Relaxed point defects in RhTe3Ca (P21/c)

Each is one defect in a periodic cell, named by the atoms that it adds and removes. Nearby atoms may have rearranged, and its site needn't be the most stable one. Unless it was free, the lattice is the bulk crystal's, which may come from another functional.

One Ca vacancy (Ca11Rh12Te36), relaxed in r2SCAN:
59
Lattice="0.6542 6.3673 -6.3848 1.3084 0 -12.7696 -18.5603 0 -25.2755" pbc="T T T"
Te -16.205 5.7 -40.229
Te -13.051 5.575 -38.453
Rh -14.209 3.347 -37.672
Te -16.605 4.113 -37.014
Te -13.404 4.148 -35.303
Te -15.146 2.498 -33.761
Te -16.929 5.667 -33.816
Te -13.748 5.609 -32.122
Te -10.64 3.372 -31.87
Rh -14.839 3.36 -31.298
Te -15.476 0.91 -30.576
Te -17.25 4.111 -30.639
Te -14.045 4.048 -28.913
Te -11.048 0.196 -28.72
Ca -10.758 3.346 -28.664
Te -7.687 3.324 -28.466
Rh -15.189 0.035 -28.101
Te -15.861 2.471 -27.361
Ca -11.1 0.173 -25.55
Te -11.298 3.319 -25.518
Te -8.024 0.123 -25.284
Ca -8.037 3.305 -25.277
Te -16.175 0.897 -24.197
Ca -11.455 3.406 -22.284
Te -12.836 0.368 -22.221
Te -8.387 3.287 -22.087
Ca -5.316 3.264 -21.888
Rh -15.655 0.028 -21.725
Te -0.597 5.705 -19.975
Rh -1.234 3.255 -19.252
Ca -11.783 0.174 -19.067
Te -8.703 0.12 -18.884
Ca -8.691 3.305 -18.891
Te -5.434 3.239 -18.683
Ca -5.626 0.072 -18.619
Te -2.325 1.006 -18.429
Te -0.928 4.117 -16.79
Rh -1.539 0.213 -16.064
Rh 1.604 3.308 -15.829
Ca -9.017 0.122 -15.699
Te -4.548 6.247 -15.561
Ca -5.927 3.205 -15.499
Te -5.678 0.047 -15.448
Te -2.67 2.467 -15.247
Te -1.207 5.718 -13.585
Te 0.531 2.502 -13.537
Rh -1.865 3.269 -12.879
Rh 1.194 0.111 -12.631
Ca -6.253 0.071 -12.331
Te -6.084 3.293 -12.264
Te -3.023 1.04 -12.099
Te -1.522 4.144 -10.421
Te 0.132 0.915 -10.323
Rh -2.382 0.219 -9.672
Rh 0.882 3.308 -9.447
Te -3.335 2.567 -8.869
Te -0.131 2.505 -7.143
Rh 0.639 0.137 -6.26
Te -0.453 0.948 -3.966
